Relaxed structures from a DFT study of the aqueous equilibrium [TeO(OH)5]⁻ + C6H8O7 ⇌ [Te(C6H5O7)(OH)4]⁻ + 2 H2O; ligand, in any protonation state: citrate

They can include metastable forms and fragments. Learned potentials proposed many of the starting structures.

A dissolved species (6 C, 9 H, 11 O and 1 Te atoms, charge -1, singlet), relaxed in B3LYP-D4 in a continuum of water:
27
pbc="F F F"
Te 0.203 -1.603 -1.506
O 0.792 -0.644 0.114
C 0.298 0.613 0.579
C -1.219 0.772 0.332
C -1.668 0.769 -1.11
O -1.205 -0.178 -1.924
O -2.466 1.577 -1.551
C 0.585 0.539 2.102
C -0.058 1.548 3.045
O -0.023 2.821 2.719
O -0.554 1.185 4.106
C 1.078 1.778 -0.113
O 1.686 1.56 -1.184
O 1.024 2.908 0.453
H -1.574 1.707 0.78
H -1.731 -0.065 0.835
H 0.263 -0.454 2.436
H 1.675 0.604 2.254
O 1.578 -2.955 -1.202
O -0.554 -2.444 -3.107
O 1.468 -0.621 -2.595
O -1.087 -2.537 -0.34
H 0.41 2.94 1.782
H 1.217 -3.68 -0.657
H -0.103 -3.294 -3.267
H 1.635 0.24 -2.089
H -1.672 -3.088 -0.893

A dissolved species (6 C, 7 H, 10 O and 1 Te atoms, charge -1, singlet), relaxed in B3LYP-D4 in a continuum of water:
24
pbc="F F F"
Te 1.44 -1.669 -0.193
O -0.22 -0.746 0.392
C -0.401 0.505 -0.258
C -1.068 0.27 -1.624
C -0.388 -0.72 -2.555
O -0.764 -0.825 -3.716
O 0.598 -1.486 -2.122
C -1.294 1.356 0.64
C -0.692 1.625 1.997
O -1.594 2.094 2.86
O 0.478 1.459 2.287
C 0.978 1.182 -0.481
O 1.992 0.354 -0.473
O 1.088 2.373 -0.718
H -2.082 -0.122 -1.444
H -1.182 1.218 -2.17
H -2.266 0.858 0.765
H -1.493 2.327 0.159
O 0.399 -3.312 0.072
O 2.987 -2.326 -0.925
O 2.118 -1.598 1.652
H -1.164 2.289 3.716
H 0.988 -4.079 -0.056
H 1.542 -1.026 2.195

A dissolved species (6 C, 7 H, 10 O and 1 Te atoms, charge -1, singlet), relaxed in B3LYP-D4 in a continuum of water:
24
pbc="F F F"
Te -1.044 -0.489 1.704
O -0.612 -0.494 -0.25
C 0.454 0.399 -0.569
C -0.095 1.827 -0.711
C -0.901 2.375 0.452
O -1.277 1.582 1.441
O -1.223 3.554 0.476
C 1.067 -0.059 -1.9
C 1.622 -1.47 -1.933
O 0.936 -2.413 -1.289
O 2.628 -1.767 -2.552
C 1.502 0.35 0.574
O 1.024 -0.05 1.725
O 2.661 0.689 0.41
H -0.764 1.846 -1.587
H 0.723 2.533 -0.914
H 1.862 0.634 -2.197
H 0.275 -0.011 -2.666
O -1.223 -0.3 3.52
O -2.899 -0.719 1.109
O -0.62 -2.408 1.605
H -3.473 -0.778 1.896
H 0.162 -2.017 -0.821
H -0.786 -2.814 2.476

A dissolved species (6 C, 7 H, 10 O and 1 Te atoms, charge -1, singlet), relaxed in B3LYP-D4 in a continuum of water:
24
pbc="F F F"
Te 1.373 -1.647 -0.17
O -0.264 -0.701 0.421
C -0.433 0.549 -0.235
C -1.103 0.321 -1.601
C -0.423 -0.66 -2.54
O -0.792 -0.751 -3.704
O 0.557 -1.432 -2.108
C -1.326 1.41 0.656
C -0.732 1.688 2.014
O -1.654 2.091 2.891
O 0.447 1.587 2.294
C 0.953 1.209 -0.456
O 1.958 0.369 -0.429
O 1.079 2.395 -0.709
H -2.116 -0.076 -1.419
H -1.222 1.272 -2.139
H -2.301 0.918 0.776
H -1.515 2.379 0.167
O 0.295 -3.275 0.05
O 2.923 -2.312 -0.896
O 1.915 -1.555 1.72
H -1.229 2.3 3.745
H 0.85 -4.051 -0.154
H 2.76 -2.03 1.825

A dissolved species (6 C, 9 H, 11 O and 1 Te atoms, charge -1, singlet), relaxed in B3LYP-D4 in a continuum of water:
27
pbc="F F F"
Te 0.944 -1.429 -1.007
O -0.471 -0.072 -0.491
C -0.255 0.563 0.767
C 0.683 1.807 0.643
C 0.469 2.569 -0.654
O -0.268 3.543 -0.73
O 1.132 2.144 -1.712
C -1.622 0.99 1.326
C -2.687 -0.083 1.443
O -2.758 -0.982 0.468
O -3.491 -0.11 2.359
C 0.48 -0.425 1.706
O 1.163 -1.359 1.093
O 0.467 -0.3 2.92
H 1.731 1.487 0.692
H 0.485 2.481 1.485
H -2.033 1.761 0.654
H -1.488 1.45 2.311
O 0.282 -1.507 -2.856
O -0.448 -2.77 -0.614
O 2.252 -0.13 -1.313
O 2.189 -2.951 -1.044
H 1.629 1.257 -1.548
H -2.008 -0.847 -0.165
H 0.789 -0.873 -3.396
H -0.253 -3.594 -1.096
H 3.085 -2.62 -1.241

A dissolved species (6 C, 9 H, 11 O and 1 Te atoms, charge -1, singlet), relaxed in B3LYP-D4 in a continuum of water:
27
pbc="F F F"
Te 0.871 -1.617 -1.295
O -0.493 -0.226 -0.835
C -0.44 0.282 0.486
C 0.549 1.489 0.594
C 0.544 2.349 -0.657
O -0.147 3.353 -0.761
O 1.34 1.977 -1.643
C -1.903 0.654 0.813
C -2.203 1.506 2.036
O -1.648 1.174 3.19
O -2.975 2.451 1.978
C 0.137 -0.81 1.418
O 0.862 -1.712 0.845
O -0.041 -0.776 2.639
H 1.568 1.111 0.75
H 0.285 2.116 1.454
H -2.484 -0.279 0.913
H -2.297 1.196 -0.055
O 0.43 -1.53 -3.205
O -0.642 -2.878 -1.157
O 2.298 -0.41 -1.345
O 2.001 -3.23 -1.297
H 1.775 1.059 -1.496
H -1.018 0.393 3.085
H 1.05 -0.916 -3.643
H -0.351 -3.767 -1.431
H 2.934 -2.959 -1.381

A dissolved species with 12 outer waters (6 C, 31 H, 22 O and 1 Te atoms, charge -1, singlet), relaxed in B3LYP-D4 in a continuum of water:
60
pbc="F F F"
Te -0.111 -1.706 -1.24
O -1.652 -1.01 -0.184
C -1.975 0.332 -0.506
C -2.858 0.359 -1.765
C -2.345 -0.395 -2.978
O -2.945 -0.328 -4.042
O -1.242 -1.119 -2.903
C -2.742 0.957 0.676
C -1.85 1.457 1.79
O -2.109 2.677 2.177
O -0.95 0.77 2.277
C -0.66 1.106 -0.776
O 0.363 0.368 -1.065
O -0.613 2.333 -0.735
H -3.834 -0.083 -1.507
H -3.052 1.395 -2.079
H -3.408 0.18 1.082
H -3.365 1.78 0.312
O -1.022 -3.41 -1.358
O 1.338 -1.935 -2.364
O 0.874 -2.133 0.382
H -1.425 3.037 2.861
H -0.382 -4.184 -1.192
H 0.294 -2.092 1.212
O 2.725 0.228 -3.227
H 3.432 -0.145 -3.773
H 2.197 -0.554 -2.92
O -0.408 3.779 3.733
H -0.291 3.347 4.594
H 0.483 3.712 3.282
O 1.983 3.462 2.543
H 1.954 3.492 1.553
H 2.033 2.497 2.751
O 3.641 1.352 -0.86
H 3.453 0.647 -0.2
H 3.347 0.969 -1.721
O -2.654 4.274 -0.727
H -3.057 4.233 0.153
H -1.983 3.56 -0.71
O 1.783 0.78 3.112
H 0.838 0.768 2.865
H 2.239 0.276 2.399
O 0.618 -5.413 -0.986
H 1.499 -5.012 -1.208
H 0.671 -5.644 -0.046
O -3.82 -3.309 -1.525
H -4.039 -2.418 -1.215
H -2.843 -3.352 -1.456
O -0.585 -1.935 2.548
H -0.027 -1.99 3.339
H -0.81 -0.98 2.461
O 3.025 -0.591 1.038
H 2.29 -1.179 0.736
H 3.745 -1.186 1.297
O 1.948 3.419 -0.216
H 1.062 3.082 -0.46
H 2.564 2.683 -0.462
O 2.858 -4.09 -1.768
H 3.45 -3.857 -1.037
H 2.35 -3.26 -1.963

A dissolved species with 12 outer waters (6 C, 33 H, 23 O and 1 Te atoms, charge -1, singlet), relaxed in B3LYP-D4 in a continuum of water:
63
pbc="F F F"
Te -1.104 -1.097 -1.154
O -0.262 0.176 0.136
C -0.778 1.434 0.556
C -2.32 1.484 0.541
C -2.98 1.288 -0.804
O -2.608 0.257 -1.551
O -3.863 2.026 -1.212
C -0.253 1.557 2.01
C -0.87 2.611 2.907
O -0.867 3.853 2.498
O -1.331 2.316 4.012
C -0.196 2.543 -0.375
O 0.074 2.247 -1.561
O -0.035 3.695 0.125
H -2.662 2.449 0.934
H -2.689 0.689 1.21
H -0.411 0.585 2.485
H 0.832 1.746 1.979
O 0.342 -2.358 -0.834
O -1.944 -2.242 -2.454
O -0.102 -0.183 -2.576
O -2.269 -1.841 0.211
H -0.5 3.895 1.533
H 0.791 -2.244 0.059
H -1.302 -2.476 -3.207
H 0.034 0.758 -2.247
H -1.777 -1.908 1.097
O 2.55 0.202 0.373
H 3.024 0.221 -0.495
H 1.604 0.276 0.138
O 1.63 -2.072 1.474
H 2.259 -2.785 1.663
H 2.166 -1.293 1.169
O -1.807 -0.404 4.515
H -1.612 0.552 4.392
H -1.409 -0.633 5.368
O -0.312 -2.982 -4.381
H 0.552 -2.549 -4.225
H -0.163 -3.937 -4.164
O 0.039 -5.583 -3.602
H -0.12 -5.46 -2.632
H -0.678 -6.158 -3.907
O 2.571 4.693 -0.318
H 1.65 4.406 -0.134
H 3.076 4.415 0.461
O -1.006 -2.13 2.497
H -0.055 -2.019 2.29
H -1.225 -1.474 3.201
O 2.605 2.926 -2.518
H 1.67 2.701 -2.322
H 2.814 3.556 -1.793
O 2.088 -1.515 -3.479
H 1.33 -1.014 -3.092
H 2.291 -2.191 -2.814
O -2.219 4.388 5.678
H -2.477 3.955 6.505
H -1.913 3.655 5.099
O 3.758 0.441 -2.095
H 3.381 1.333 -2.298
H 3.273 -0.182 -2.673
O -0.376 -5.033 -0.96
H 0.232 -5.487 -0.357
H -0.144 -4.079 -0.886

A dissolved species (5 H, 6 O and 1 Te atoms, charge -1, singlet), relaxed in B3LYP-D4 in a continuum of water:
12
pbc="F F F"
Te -0.083 0.112 0.058
O -1.297 0.333 1.454
O -0.906 -1.586 -0.636
O 1.118 -0.044 -1.521
O -1.117 1.203 -1.263
O 1.263 -0.981 1.08
O 1.055 1.686 0.539
H -1.664 -1.799 -0.063
H 1.887 -0.578 -1.255
H -1.928 1.501 -0.815
H 0.977 -1.912 1.06
H 0.696 2.065 1.361

A dissolved species with 12 outer waters (29 H, 18 O and 1 Te atoms, charge -1, singlet), relaxed in B3LYP-D4 in a continuum of water:
48
pbc="F F F"
Te 0.254 0.342 0.307
O -1.361 1.089 -0.295
O -0.055 1.016 2.144
O 1.989 -0.516 0.944
O 1.358 1.946 0.032
O 0.658 -0.386 -1.515
O -0.533 -1.409 0.822
H 1.794 -1.44 1.183
H 0.779 0.982 2.682
H 1.624 -0.552 -1.613
H 1.853 1.939 -0.836
H -1.343 -1.638 0.287
O -2.708 -0.089 -2.332
H -2.065 -0.208 -3.06
H -2.182 0.375 -1.629
O 2.788 2.063 -2.254
H 3.095 1.137 -2.249
H 2.057 2.115 -2.92
O 0.612 2.395 -3.897
H 0.278 1.494 -4.099
H -0.018 2.729 -3.213
O 1.284 -1.312 5.033
H 0.768 -1.838 4.368
H 1.926 -1.935 5.404
O 3.461 -0.58 -1.421
H 3.898 -1.423 -1.615
H 3.205 -0.618 -0.473
O -2.766 -2.118 -0.547
H -2.771 -3.018 -0.907
H -2.786 -1.505 -1.329
O 2.333 0.69 3.471
H 2.526 0.231 2.628
H 2.032 -0.033 4.075
O -1.114 3.229 -1.903
H -2.008 3.37 -2.245
H -1.194 2.448 -1.287
O -0.187 -2.691 3.185
H -0.307 -2.205 2.332
H 0.241 -3.525 2.94
O -3.622 0.256 0.968
H -3.67 -0.66 0.644
H -2.793 0.598 0.54
O -0.423 -0.209 -3.977
H -0.002 -0.338 -3.089
H -0.124 -0.951 -4.523
O -2.361 0.17 3.471
H -2.929 0.152 2.668
H -1.492 0.434 3.098

A dissolved species (6 C, 8 H and 7 O atoms, singlet), relaxed in B3LYP-D4 in a continuum of water:
21
pbc="F F F"
O -0.532 1.369 -0.635
C 0.234 0.202 -0.376
C -0.667 -0.976 0.021
C -1.694 -1.32 -1.027
O -2.729 -1.994 -0.523
O -1.595 -1.048 -2.209
C 1.304 0.46 0.71
C 0.735 1 1.999
O 1.437 0.645 3.067
O -0.246 1.726 2.06
C 1.007 -0.116 -1.674
O 1.624 -1.149 -1.837
O 1.012 0.85 -2.58
H -1.175 -0.757 0.971
H -0.057 -1.879 0.186
H 1.88 -0.453 0.904
H 2.011 1.227 0.348
H -0.717 1.801 0.223
H 1.068 1.068 3.867
H 0.447 1.584 -2.252
H -3.346 -2.238 -1.24

A dissolved species (6 C, 8 H and 7 O atoms, singlet), relaxed in B3LYP-D4 in a continuum of water:
21
pbc="F F F"
O -0.152 0.519 1.419
C -0.039 0.056 0.082
C -1.342 0.387 -0.656
C -1.664 1.859 -0.721
O -0.836 2.751 -0.7
O -2.971 2.087 -0.848
C 0.171 -1.473 0.017
C 1.32 -1.973 0.856
O 1.912 -3.049 0.353
O 1.658 -1.465 1.915
C 1.161 0.755 -0.614
O 1.469 0.53 -1.768
O 1.867 1.583 0.14
H -1.277 0.03 -1.697
H -2.171 -0.155 -0.181
H 0.29 -1.797 -1.024
H -0.735 -1.961 0.413
H 0.436 -0.032 1.978
H -3.131 3.046 -0.943
H 2.608 -3.364 0.963
H 1.428 1.664 1.014

A dissolved species (6 C, 8 H and 7 O atoms, singlet), relaxed in B3LYP-D4 in a continuum of water:
21
pbc="F F F"
O 0.653 1.26 -0.623
C 0.479 0.031 0.068
C -0.691 -0.769 -0.518
C -0.515 -1.111 -1.976
O 0.547 -1.093 -2.57
O -1.662 -1.472 -2.553
C 0.294 0.24 1.595
C -0.964 0.984 1.98
O -1.062 2.173 1.37
O -1.797 0.577 2.764
C 1.806 -0.744 -0.089
O 1.927 -1.911 0.224
O 2.83 -0.028 -0.526
H -1.63 -0.21 -0.393
H -0.815 -1.719 0.029
H 0.28 -0.733 2.098
H 1.15 0.822 1.972
H 0.055 1.932 -0.252
H -1.5 -1.727 -3.481
H -1.893 2.622 1.616
H 2.507 0.876 -0.736

A dissolved species (6 C, 8 H and 7 O atoms, singlet), relaxed in B3LYP-D4 in a continuum of water:
21
pbc="F F F"
O 1.142 0.255 -0.931
C 0.04 -0.319 -0.245
C -0.105 0.228 1.184
C 1.122 0.013 2.031
O 0.867 0.005 3.333
O 2.249 -0.114 1.574
C -1.225 -0.053 -1.096
C -1.423 1.419 -1.38
O -1.855 2.222 -0.574
O -1.073 1.758 -2.621
C 0.204 -1.861 -0.206
O 1.092 -2.355 -1.056
O -0.451 -2.58 0.52
H -0.269 1.317 1.138
H -0.983 -0.208 1.677
H -1.136 -0.598 -2.044
H -2.104 -0.421 -0.549
H 1.897 0.276 -0.308
H 1.7 -0.089 3.835
H 1.527 -1.612 -1.528
H -1.214 2.716 -2.754

A dissolved species (6 C, 8 H and 7 O atoms, singlet), relaxed in B3LYP-D4 in a continuum of water:
21
pbc="F F F"
O 0.248 1.57 -0.377
C 0.032 0.369 0.344
C -0.589 -0.729 -0.535
C -1.916 -0.331 -1.13
O -2.685 -1.368 -1.437
O -2.245 0.827 -1.339
C 1.387 -0.068 0.952
C 2.457 -0.301 -0.091
O 3.226 0.556 -0.485
O 2.48 -1.556 -0.545
C -0.896 0.658 1.555
O -1.011 1.937 1.883
O -1.456 -0.214 2.187
H -0.693 -1.665 0.028
H 0.081 -0.935 -1.385
H 1.74 0.732 1.615
H 1.233 -0.984 1.537
H -0.549 1.735 -0.92
H 3.174 -1.649 -1.226
H -3.508 -1.06 -1.865
H -0.511 2.477 1.234

A dissolved species (6 C, 8 H and 7 O atoms, singlet), relaxed in B3LYP-D4 in a continuum of water:
21
pbc="F F F"
O 0.519 1.649 -0.902
C 0.253 0.468 -0.16
C -0.464 -0.592 -1.006
C -1.784 -0.122 -1.561
O -2.558 -1.118 -1.976
O -2.107 1.052 -1.65
C 1.644 -0.027 0.313
C 1.62 -1.211 1.252
O 1.436 -2.362 0.902
O 1.838 -0.868 2.523
C -0.594 0.827 1.087
O -0.586 2.106 1.433
O -1.197 -0.004 1.735
H -0.617 -1.516 -0.436
H 0.178 -0.849 -1.865
H 2.203 -0.322 -0.587
H 2.156 0.817 0.793
H -0.298 1.885 -1.385
H 1.808 -1.662 3.091
H -3.378 -0.763 -2.371
H -0.072 2.613 0.769

A dissolved species (6 C, 8 H and 7 O atoms, singlet), relaxed in B3LYP-D4 in a continuum of water:
21
pbc="F F F"
O 1.273 0.449 -0.908
C 0.178 -0.209 -0.307
C 0.046 0.329 1.12
C 1.213 -0.024 2.008
O 1.282 0.76 3.085
O 1.995 -0.933 1.801
C -1.127 0.02 -1.13
C -1.421 1.485 -1.344
O -1.995 2.196 -0.539
O -0.98 1.939 -2.518
C 0.426 -1.73 -0.344
O -0.4 -2.414 0.436
O 1.247 -2.236 -1.081
H -0.065 1.421 1.094
H -0.862 -0.068 1.599
H -1.013 -0.473 -2.105
H -1.976 -0.426 -0.595
H 1.583 -0.08 -1.662
H 2.02 0.473 3.656
H -0.242 -3.372 0.338
H -1.182 2.891 -2.603

A dissolved species with 12 outer waters (6 C, 32 H and 19 O atoms, singlet), relaxed in B3LYP-D4 in a continuum of water:
57
pbc="F F F"
O 0.521 1.579 0.359
C 1.325 0.465 0.692
C 0.454 -0.77 0.979
C -0.339 -1.227 -0.219
O -1.293 -2.075 0.052
O -0.072 -0.84 -1.361
C 2.238 0.779 1.903
C 1.481 1.227 3.134
O 2.03 0.866 4.26
O 0.452 1.905 3.051
C 2.271 0.173 -0.489
O 2.943 -0.853 -0.499
O 2.408 1.062 -1.44
H -0.236 -0.555 1.807
H 1.079 -1.619 1.299
H 2.865 -0.087 2.146
H 2.91 1.614 1.637
H 0.192 1.949 1.203
H 1.535 1.208 5.111
H 1.77 1.844 -1.454
H -1.803 -2.397 -0.797
O -4.539 -1.096 -2.452
H -5.384 -1.301 -2.024
H -4.258 -0.225 -2.072
O -1.161 1.421 -2.646
H -0.754 0.684 -2.146
H -1.243 1.065 -3.566
O 0.076 -0.625 7.732
H -0.583 -1.129 7.229
H -0.357 -0.439 8.581
O -0.603 -2.097 -3.749
H 0.227 -2.574 -3.998
H -0.378 -1.639 -2.908
O 1.797 -3.287 -4.338
H 1.867 -4.199 -4.018
H 2.478 -2.782 -3.826
O 3.718 -1.847 -2.989
H 3.474 -1.456 -2.119
H 3.993 -1.091 -3.53
O -3.655 1.315 -1.507
H -2.753 1.403 -1.907
H -3.504 1.302 -0.55
O -2.586 -2.923 -1.978
H -1.966 -2.814 -2.734
H -3.322 -2.278 -2.153
O 0.921 1.64 6.416
H 0.128 2.155 6.134
H 0.576 0.846 6.893
O -1.037 3.042 5.096
H -0.583 2.647 4.317
H -1.925 2.653 5.096
O 0.943 3.101 -2.189
H 0.116 2.602 -2.41
H 0.666 3.777 -1.552
O -1.372 0.166 -5.078
H -1.054 -0.7 -4.715
H -0.696 0.436 -5.717

A dissolved species with 12 outer waters (6 C, 32 H and 19 O atoms, singlet), relaxed in B3LYP-D4 in a continuum of water:
57
pbc="F F F"
O -1.932 -1.153 0.288
C -1.209 -1.236 -0.929
C -1.985 -0.449 -1.99
C -2.008 1.039 -1.739
O -1.269 1.594 -0.935
O -2.876 1.694 -2.482
C -1.074 -2.709 -1.373
C -0.321 -3.56 -0.375
O 0.225 -4.634 -0.889
O -0.244 -3.264 0.818
C 0.22 -0.654 -0.791
O 0.963 -0.633 -1.77
O 0.654 -0.258 0.369
H -1.531 -0.605 -2.981
H -3.014 -0.832 -2.047
H -0.593 -2.777 -2.356
H -2.087 -3.134 -1.472
H -1.548 -1.804 0.908
H -2.799 2.692 -2.3
H 0.733 -5.185 -0.185
H 0.005 -0.136 1.146
O 0.002 4.945 -1.803
H 0.415 4.948 -2.681
H 0.493 4.257 -1.292
O 3.439 0.379 1.676
H 3.415 0.564 0.712
H 2.812 1.037 2.046
O 1.57 -6.011 0.826
H 1.929 -6.817 0.423
H 2.362 -5.463 1.08
O 2.306 -2.125 2.139
H 1.48 -2.182 1.629
H 2.684 -1.235 1.932
O -3.557 3.647 0.746
H -3.217 3.816 -0.156
H -3.351 2.708 0.938
O 3.634 -4.388 1.46
H 3.206 -3.53 1.725
H 4.137 -4.672 2.239
O -3.069 0.997 1.613
H -2.796 0.25 1.034
H -3.82 0.664 2.127
O 3.044 1.071 -1.054
H 3.709 1.201 -1.746
H 2.409 0.402 -1.406
O -2.615 4.227 -1.897
H -1.659 4.508 -1.898
H -3.096 4.89 -2.416
O 1.459 2.293 2.395
H 1.613 3.073 2.949
H 1.321 2.634 1.475
O -0.504 0.375 2.557
H -1.402 0.74 2.407
H 0.101 1.148 2.649
O 1.095 2.91 -0.268
H 1.842 2.371 -0.619
H 0.3 2.371 -0.457

A dissolved species (6 C, 9 H, 11 O and 1 Te atoms, charge -1, singlet), relaxed in B3LYP-D4 in a continuum of water:
27
pbc="F F F"
Te 1.782 0.313 1.369
O 0.345 0.671 -0.031
C -0.823 -0.137 0.041
C -1.244 -0.514 -1.383
C -0.248 -1.349 -2.143
O -0.635 -1.567 -3.396
O 0.79 -1.809 -1.693
C -1.956 0.641 0.758
C -2.228 2.037 0.226
O -3.348 2.519 0.195
O -1.178 2.754 -0.158
C -0.555 -1.405 0.893
O 0.539 -1.393 1.602
O -1.358 -2.327 0.918
H -2.193 -1.07 -1.359
H -1.436 0.4 -1.966
H -1.673 0.775 1.816
H -2.89 0.069 0.729
O 2.724 -0.742 -0.025
O 3.101 -0.473 2.61
O 0.95 1.234 2.734
O 2.806 1.882 0.767
H 0.023 -2.125 -3.855
H -0.361 2.184 -0.114
H 2.056 -1.105 -0.654
H 3.666 -1.104 2.128
H 3.344 1.641 -0.009

A dissolved species (6 C, 9 H, 11 O and 1 Te atoms, charge -1, singlet), relaxed in B3LYP-D4 in a continuum of water:
27
pbc="F F F"
Te 1.271 -1.168 1.037
O 0.589 -0.188 -0.563
C -0.241 0.983 -0.526
C -0.848 1.095 -1.943
C -1.639 -0.104 -2.431
O -1.099 -1.305 -2.236
O -2.698 -0.002 -3.025
C -1.361 0.851 0.525
C -0.893 0.814 1.959
O 0.165 0.064 2.264
O -1.45 1.428 2.852
C 0.606 2.276 -0.264
O 1.834 2.145 0.008
O -0.011 3.357 -0.348
H -1.495 1.977 -1.993
H -0.022 1.237 -2.661
H -1.914 -0.087 0.343
H -2.065 1.683 0.418
O 2.758 0.046 1.201
O -0.222 -2.454 1.028
O 2.328 -2.266 -0.184
O 1.924 -2.022 2.661
H -0.284 -1.204 -1.684
H 2.473 0.892 0.704
H -0.883 -2.205 0.354
H 1.836 -3.079 -0.405
H 1.341 -2.763 2.911

A dissolved species (6 C, 7 H, 10 O and 1 Te atoms, charge -1, singlet), relaxed in B3LYP-D4 in a continuum of water:
24
pbc="F F F"
Te 1.187 1.05 -1.639
O -0.117 -0.237 -0.844
C -0.02 -0.294 0.573
C 1.109 -1.262 0.964
C 2.473 -1.01 0.343
O 2.623 -0.117 -0.617
O 3.445 -1.649 0.727
C -1.362 -0.791 1.104
C -2.514 0.124 0.772
O -2.405 1.272 0.386
O -3.694 -0.465 0.972
C 0.31 1.117 1.128
O 0.857 1.927 0.257
O 0.137 1.413 2.299
H 1.239 -1.286 2.056
H 0.811 -2.276 0.654
H -1.565 -1.794 0.701
H -1.316 -0.893 2.2
O -0.314 2.072 -2.395
O 2.482 2.256 -2.103
O 1.376 -0.127 -3.196
H -4.415 0.165 0.781
H -1.156 1.731 -2.037
H 0.829 -0.927 -3.086

A dissolved species (6 C, 11 H, 12 O and 1 Te atoms, charge -1, singlet), relaxed in B3LYP-D4 in a continuum of water:
30
pbc="F F F"
Te 1.392 -0.233 2.349
O -2.449 -0.283 -2.441
C -1.316 -0.121 -1.597
C -0.837 -1.536 -1.152
C 0.374 -1.483 -0.254
O 0.082 -1.073 0.965
O 1.509 -1.754 -0.639
C -0.216 0.551 -2.435
C -0.58 1.884 -3.063
O -0.616 2.057 -4.273
O -0.826 2.893 -2.239
C -1.76 0.691 -0.336
O -2.814 0.329 0.21
O -1.032 1.674 0.035
H -1.665 -2.018 -0.614
H -0.592 -2.116 -2.05
H 0.672 0.711 -1.807
H 0.061 -0.13 -3.249
O 2.655 0.575 3.596
O 1.224 -1.904 3.385
O -0.216 0.361 3.301
O 2.979 -0.879 1.415
O 1.311 1.407 1.307
H -3.21 -0.491 -1.872
H -0.813 2.566 -1.285
H 2.174 0.989 4.336
H 1.949 -2.51 3.145
H -0.543 -0.348 3.884
H 2.662 -1.285 0.563
H 0.441 1.476 0.816

A dissolved species (6 C, 9 H, 11 O and 1 Te atoms, charge -1, singlet), relaxed in B3LYP-D4 in a continuum of water:
27
pbc="F F F"
Te -2.015 1.252 -0.471
O -0.542 0.187 0.425
C 0.608 -0.107 -0.334
C 1.049 -1.536 -0.009
C 0.05 -2.604 -0.363
O -0.981 -2.435 -0.995
O 0.427 -3.804 0.069
C 1.756 0.909 -0.011
C 1.715 1.326 1.435
O 2.448 0.563 2.24
O 1.054 2.269 1.844
C 0.321 0.074 -1.845
O 1.087 -0.356 -2.696
O -0.741 0.775 -2.121
H 1.983 -1.774 -0.541
H 1.276 -1.615 1.065
H 2.725 0.461 -0.261
H 1.616 1.819 -0.607
O -0.987 2.897 -0.064
O -2.944 -0.479 -0.767
O -3.169 2.184 -1.564
O -2.852 1.422 1.307
H -0.23 -4.476 -0.199
H 2.354 0.865 3.165
H -0.303 2.73 0.624
H -2.273 -1.199 -0.79
H -3.431 0.654 1.465

A dissolved species (6 C, 11 H, 12 O and 1 Te atoms, charge -1, singlet), relaxed in B3LYP-D4 in a continuum of water:
30
pbc="F F F"
Te 0.104 -1.381 -1.721
O -0.455 -0.863 0.112
C -0.142 0.239 0.971
C 1.344 0.14 1.384
C 1.914 1.26 2.24
O 1.392 1.426 3.443
O 2.84 1.964 1.862
C -0.428 1.636 0.367
C -1.659 1.836 -0.502
O -1.671 2.69 -1.377
O -2.719 1.071 -0.304
C -1.126 -0.02 2.171
O -2.344 -0.141 1.876
O -0.664 -0.077 3.336
H 1.489 -0.809 1.922
H 1.943 0.11 0.469
H 0.428 1.957 -0.238
H -0.515 2.358 1.197
O 0.54 -2.091 -3.506
O 0.906 0.363 -2.178
O -1.591 -0.735 -2.484
O -0.687 -3.132 -1.312
O 1.79 -2.063 -0.959
H -2.622 0.49 0.545
H 0.6 0.797 3.548
H 1.014 -1.409 -4.016
H 1.81 0.41 -1.815
H -2.154 -0.351 -1.783
H -1.619 -3.139 -1.596
H 2.282 -2.537 -1.655

A dissolved species (6 C, 9 H, 11 O and 1 Te atoms, charge -1, singlet), relaxed in B3LYP-D4 in a continuum of water:
27
pbc="F F F"
Te -1.994 1.145 -0.495
O -0.502 0.135 0.434
C 0.669 -0.136 -0.306
C 1.126 -1.564 0.009
C 0.158 -2.647 -0.382
O -0.854 -2.493 -1.047
O 0.541 -3.842 0.058
C 1.792 0.886 0.063
C 1.788 1.164 1.545
O 1.099 2.27 1.854
O 2.324 0.471 2.387
C 0.412 0.059 -1.82
O 1.215 -0.328 -2.658
O -0.672 0.719 -2.115
H 2.075 -1.777 -0.506
H 1.333 -1.653 1.085
H 2.768 0.476 -0.223
H 1.624 1.827 -0.476
O -1.036 2.831 -0.078
O -2.871 -0.611 -0.802
O -3.157 2.04 -1.611
O -2.867 1.292 1.267
H -0.094 -4.524 -0.235
H 1.072 2.396 2.822
H -0.379 2.69 0.634
H -2.182 -1.314 -0.839
H -3.388 0.486 1.435

A dissolved species with 12 outer waters (6 C, 31 H, 22 O and 1 Te atoms, charge -1, singlet), relaxed in B3LYP-D4 in a continuum of water:
60
pbc="F F F"
Te 0.681 0.017 -0.167
O -0.491 -1.372 0.639
C -0.078 -1.741 1.943
C 1.011 -2.822 1.842
C 2.191 -2.476 0.953
O 2.216 -1.337 0.293
O 3.144 -3.243 0.851
C -1.322 -2.27 2.683
C -2.415 -1.219 2.706
O -2.465 -0.34 3.558
O -3.269 -1.307 1.707
C 0.503 -0.493 2.666
O 0.795 0.508 1.883
O 0.705 -0.478 3.872
H 1.406 -3.078 2.837
H 0.556 -3.736 1.43
H -1.667 -3.17 2.158
H -1.041 -2.53 3.711
O -0.826 1.219 -0.345
O 1.993 1.272 -0.551
O 0.44 -0.804 -1.902
H -3.844 -0.456 1.643
H -1.526 0.886 -1.007
H 1.306 -1.189 -2.282
O 4.622 0.572 -0.65
H 5.002 1.169 -1.311
H 3.659 0.806 -0.614
O -5.106 1.132 -1.247
H -4.214 0.96 -1.639
H -5.327 2.039 -1.508
O 4.669 -2.105 -1.345
H 4.247 -2.539 -0.575
H 4.72 -1.153 -1.085
O -4.532 0.921 1.434
H -4.783 1.013 0.481
H -3.763 1.533 1.549
O -1.945 -2.145 -2.259
H -1.968 -2.525 -3.15
H -1.021 -1.831 -2.136
O 2.534 -1.852 -3.012
H 3.329 -1.958 -2.421
H 2.834 -1.295 -3.746
O -1.05 1.657 -4.038
H -1.412 2.452 -4.457
H -0.196 1.946 -3.629
O 1.793 1.974 4.772
H 1.418 1.112 4.489
H 1.886 1.896 5.733
O -2.59 0.518 -2.119
H -2.112 0.933 -2.884
H -2.485 -0.459 -2.236
O 1.35 2.475 -2.947
H 2.071 2.264 -3.56
H 1.599 2.031 -2.099
O 1.689 3.704 0.697
H 1.489 4.313 -0.029
H 1.77 2.823 0.261
O -2.229 2.422 1.703
H -2.292 3.351 1.435
H -1.659 2.001 1.019
